Relaxed structures: P63/mmc VP(10-10) on F-43m BAs(110)

5 cells of VP(10-10) on 6 of BAs(110), with [1-21-3] along [1-10]; the film is strained by +2.5% and −2.7% in the plane and +0.5% along its normal. The learned potential PET-MAD placed the film on the substrate, for up to three pairs of terminations. DFT then relaxed up to 6 Å on each side of the interface, with the rest of the substrate held and the rest of the film rigid, and the same atoms of each slab alone.

The interface (84 As, 84 B, 50 P and 50 V atoms), relaxed in r2SCAN+rVV10:
268
Lattice="6.7606 0 0 0 14.3414 0 0 0 50.4" pbc="T T F"
As 3.377 1.116 6.992
As 6.757 1.116 6.992
As 3.377 5.897 6.992
As 6.757 5.897 6.992
As 3.377 10.677 6.992
As 6.757 10.677 6.992
B 1.687 2.119 7.519
B 5.068 2.119 7.519
B 1.687 6.899 7.519
B 5.068 6.899 7.519
B 1.687 11.68 7.519
B 5.068 11.68 7.519
As 1.69 3.611 8.834
As 5.07 3.611 8.834
B 3.379 4.776 8.818
B 6.76 4.776 8.818
As 1.69 8.392 8.834
As 5.07 8.392 8.834
B 3.379 9.556 8.818
B 6.76 9.556 8.818
As 1.69 13.172 8.834
As 5.07 13.172 8.834
B 3.379 14.337 8.818
B 6.76 14.337 8.818
As 0.003 1.188 10.52
As 3.383 1.188 10.52
B 1.693 2.383 10.537
B 5.073 2.383 10.537
As 0.003 5.969 10.52
As 3.383 5.969 10.52
B 1.693 7.164 10.537
B 5.073 7.164 10.537
As 0.003 10.749 10.52
As 3.383 10.749 10.52
B 1.693 11.944 10.537
B 5.073 11.944 10.537
B 0 0 12.212
B 3.38 0 12.212
As 1.69 3.585 12.212
As 5.07 3.585 12.212
B 0 4.781 12.212
B 3.38 4.781 12.212
As 1.69 8.366 12.212
As 5.07 8.366 12.212
B 0 9.561 12.212
B 3.38 9.561 12.212
As 1.69 13.146 12.212
As 5.07 13.146 12.212
As 0 1.195 13.902
As 3.38 1.195 13.902
B 1.69 2.39 13.902
B 5.07 2.39 13.902
As 0 5.976 13.902
As 3.38 5.976 13.902
B 1.69 7.171 13.902
B 5.07 7.171 13.902
As 0 10.756 13.902
As 3.38 10.756 13.902
B 1.69 11.951 13.902
B 5.07 11.951 13.902
B 0 0 15.592
B 3.38 0 15.592
As 1.69 3.585 15.592
As 5.07 3.585 15.592
B 0 4.781 15.592
B 3.38 4.781 15.592
As 1.69 8.366 15.592
As 5.07 8.366 15.592
B 0 9.561 15.592
B 3.38 9.561 15.592
As 1.69 13.146 15.592
As 5.07 13.146 15.592
As 0 1.195 17.282
As 3.38 1.195 17.282
B 1.69 2.39 17.282
B 5.07 2.39 17.282
As 0 5.976 17.282
As 3.38 5.976 17.282
B 1.69 7.171 17.282
B 5.07 7.171 17.282
As 0 10.756 17.282
As 3.38 10.756 17.282
B 1.69 11.951 17.282
B 5.07 11.951 17.282
B 0 0 18.972
B 3.38 0 18.972
As 1.69 3.585 18.972
As 5.07 3.585 18.972
B 0 4.781 18.972
B 3.38 4.781 18.972
As 1.69 8.366 18.972
As 5.07 8.366 18.972
B 0 9.561 18.972
B 3.38 9.561 18.972
As 1.69 13.146 18.972
As 5.07 13.146 18.972
As 0 1.195 20.663
As 3.38 1.195 20.663
B 1.69 2.39 20.663
B 5.07 2.39 20.663
As 0 5.976 20.663
As 3.38 5.976 20.663
B 1.69 7.171 20.663
B 5.07 7.171 20.663
As 0 10.756 20.663
As 3.38 10.756 20.663
B 1.69 11.951 20.663
B 5.07 11.951 20.663
B 0 0 22.353
B 3.38 0 22.353
As 1.69 3.585 22.353
As 5.07 3.585 22.353
B 0 4.781 22.353
B 3.38 4.781 22.353
As 1.69 8.366 22.353
As 5.07 8.366 22.353
B 0 9.561 22.353
B 3.38 9.561 22.353
As 1.69 13.146 22.353
As 5.07 13.146 22.353
As 0 1.195 24.043
As 3.38 1.195 24.043
B 1.69 2.39 24.043
B 5.07 2.39 24.043
As 0 5.976 24.043
As 3.38 5.976 24.043
B 1.69 7.171 24.043
B 5.07 7.171 24.043
As 0 10.756 24.043
As 3.38 10.756 24.043
B 1.69 11.951 24.043
B 5.07 11.951 24.043
B 6.757 0.008 25.725
As 1.706 3.576 25.685
B 0.01 4.755 25.726
B 3.386 4.761 25.701
As 1.689 8.378 25.723
As 5.075 8.385 25.701
B 3.378 9.558 25.717
B 6.76 9.571 25.75
As 5.069 13.158 25.708
B 3.381 0.008 25.782
As 5.069 3.575 25.766
As 1.689 13.134 25.78
B 1.706 2.362 27.34
As 3.405 5.991 27.34
B 5.097 7.108 27.274
B 5.054 11.912 27.335
As 6.758 1.242 27.386
As 0.011 5.983 27.391
B 1.689 7.158 27.377
As 3.395 10.734 27.413
B 5.058 2.442 27.531
As 6.74 10.726 27.502
B 1.688 11.899 27.48
As 3.388 1.2 27.55
As 1.657 3.75 28.79
B 3.463 9.387 28.934
As 5.036 13.233 28.901
B 0.043 14.301 28.937
As 5.151 8.105 29.044
As 1.674 8.385 29.041
B 3.355 4.889 29.072
B 0.035 4.955 29.169
B 6.684 9.495 29.204
As 1.678 13.042 29.223
B 3.314 0.004 29.315
As 5.157 3.664 29.306
P 2.797 6.082 30.572
P 6.754 0.577 30.742
P 3.868 9.37 30.808
P 5.443 12.028 30.803
P 1.389 3.243 30.926
V 4.683 7.146 31.512
V 6.087 9.911 31.509
V 0.718 5.451 31.556
V 2.01 8.193 31.568
V 6.057 2.675 31.711
V 3.421 4.094 31.7
V 4.723 14.138 31.67
V 2.035 1.165 31.764
V 3.423 11.364 31.845
V 0.698 12.731 31.751
P 6.735 7.653 32.411
P 4.061 1.938 32.535
P 5.438 4.905 32.468
P 1.348 10.5 32.472
P 2.716 13.442 32.539
P 2.045 4.807 33.414
P 3.381 7.671 33.401
P 0.676 1.952 33.469
P 4.761 10.54 33.454
P 6.091 13.427 33.469
V 5.408 1.237 34.335
V 2.716 2.668 34.33
V 0.002 4.116 34.305
V 4.066 5.523 34.315
V 1.345 6.962 34.28
V 5.415 8.384 34.286
V 2.705 9.834 34.325
V 0.023 11.258 34.333
V 4.063 12.695 34.331
V 1.366 14.142 34.336
P 4.744 3.393 35.243
P 6.09 6.256 35.228
P 0.68 9.101 35.228
P 3.39 0.51 35.253
P 2.038 11.981 35.252
P 0.007 0.512 36.145
P 1.359 3.38 36.145
P 2.712 6.248 36.145
P 4.064 9.116 36.145
P 5.416 11.985 36.145
V 2.036 1.229 37.057
V 6.091 2.664 37.058
V 3.388 4.097 37.057
V 0.683 5.532 37.058
V 4.74 6.966 37.057
V 2.035 8.4 37.058
V 6.092 9.834 37.057
V 3.387 11.269 37.058
V 0.684 12.702 37.057
V 4.739 14.137 37.058
P 4.063 1.946 37.97
P 5.416 4.814 37.97
P 0.007 7.683 37.97
P 1.359 10.551 37.97
P 2.711 13.419 37.97
P 0.684 1.945 38.863
P 2.036 4.813 38.863
P 3.388 7.682 38.863
P 4.741 10.55 38.863
P 6.093 13.418 38.863
V 5.434 1.218 39.774
V 2.693 2.671 39.774
V 0.026 4.086 39.774
V 4.045 5.54 39.774
V 1.378 6.955 39.774
V 5.397 8.408 39.774
V 2.73 9.823 39.774
V 6.749 11.276 39.774
V 4.082 12.691 39.774
V 1.341 14.145 39.774
P 3.39 0.51 40.616
P 4.742 3.378 40.616
P 6.094 6.246 40.616
P 0.686 9.115 40.616
P 2.038 11.983 40.616
P 0.009 0.511 41.688
P 1.361 3.38 41.688
P 2.713 6.248 41.688
P 4.066 9.116 41.688
P 5.418 11.985 41.688
V 2.127 1.185 42.388
V 6.004 2.703 42.389
V 3.479 4.053 42.388
V 0.596 5.572 42.389
V 4.831 6.922 42.388
V 1.948 8.44 42.389
V 6.183 9.79 42.388
V 3.3 11.308 42.389
V 0.775 12.658 42.388
V 4.652 14.176 42.389
P 4.066 1.948 43.467
P 5.418 4.816 43.467
P 0.01 7.684 43.467
P 1.362 10.553 43.467
P 2.714 13.421 43.467

The strained slab of P63/mmc VP(10-10) alone (50 P and 50 V atoms), relaxed in r2SCAN+rVV10:
100
Lattice="6.7606 0 0 0 14.3414 0 0 0 25.92" pbc="T T F"
P 0.023 0.504 6.565
P 1.375 3.372 6.565
P 2.727 6.24 6.565
P 4.079 9.109 6.565
P 5.431 11.977 6.565
V 1.989 1.25 7.591
V 6.17 2.625 7.591
V 3.341 4.118 7.591
V 0.761 5.493 7.591
V 4.693 6.987 7.591
V 2.114 8.362 7.591
V 6.045 9.855 7.591
V 3.466 11.23 7.591
V 0.636 12.723 7.591
V 4.818 14.098 7.591
P 4.079 1.938 8.344
P 5.431 4.806 8.344
P 0.023 7.674 8.344
P 1.375 10.543 8.344
P 2.727 13.411 8.344
P 0.699 1.938 9.342
P 2.051 4.806 9.342
P 3.403 7.674 9.342
P 4.755 10.543 9.342
P 6.107 13.411 9.342
V 5.417 1.229 10.228
V 2.742 2.647 10.227
V 0.009 4.097 10.228
V 4.094 5.515 10.227
V 1.361 6.965 10.228
V 5.446 8.384 10.227
V 2.713 9.834 10.228
V 0.037 11.252 10.227
V 4.065 12.702 10.228
V 1.389 14.12 10.227
P 3.403 0.504 11.137
P 4.755 3.372 11.137
P 6.108 6.24 11.137
P 0.699 9.109 11.137
P 2.051 11.977 11.137
P 0.023 0.503 12.048
P 1.375 3.372 12.048
P 2.727 6.24 12.048
P 4.079 9.108 12.048
P 5.431 11.977 12.048
V 2.051 1.221 12.96
V 6.107 2.655 12.961
V 3.404 4.089 12.96
V 0.699 5.524 12.961
V 4.756 6.957 12.96
V 2.051 8.392 12.961
V 6.108 9.826 12.96
V 3.403 11.26 12.961
V 0.699 12.694 12.96
V 4.755 14.129 12.961
P 4.079 1.938 13.873
P 5.431 4.806 13.873
P 0.023 7.675 13.873
P 1.375 10.543 13.873
P 2.727 13.411 13.873
P 0.7 1.937 14.766
P 2.052 4.805 14.766
P 3.404 7.674 14.766
P 4.756 10.542 14.766
P 6.108 13.41 14.766
V 5.45 1.21 15.676
V 2.709 2.663 15.676
V 0.042 4.078 15.676
V 4.061 5.532 15.676
V 1.394 6.947 15.676
V 5.413 8.4 15.676
V 2.746 9.815 15.676
V 0.004 11.268 15.676
V 4.098 12.683 15.676
V 1.357 14.137 15.676
P 3.405 0.502 16.518
P 4.758 3.37 16.518
P 6.11 6.238 16.518
P 0.701 9.107 16.518
P 2.053 11.975 16.518
P 0.025 0.503 17.59
P 1.377 3.372 17.59
P 2.729 6.24 17.59
P 4.081 9.108 17.59
P 5.433 11.976 17.59
V 2.143 1.177 18.29
V 6.02 2.695 18.292
V 3.495 4.045 18.29
V 0.612 5.563 18.292
V 4.847 6.913 18.29
V 1.964 8.432 18.292
V 6.199 9.782 18.29
V 3.316 11.3 18.292
V 0.79 12.65 18.29
V 4.668 14.168 18.292
P 4.082 1.94 19.37
P 5.434 4.808 19.37
P 0.025 7.676 19.37
P 1.377 10.544 19.37
P 2.73 13.413 19.37
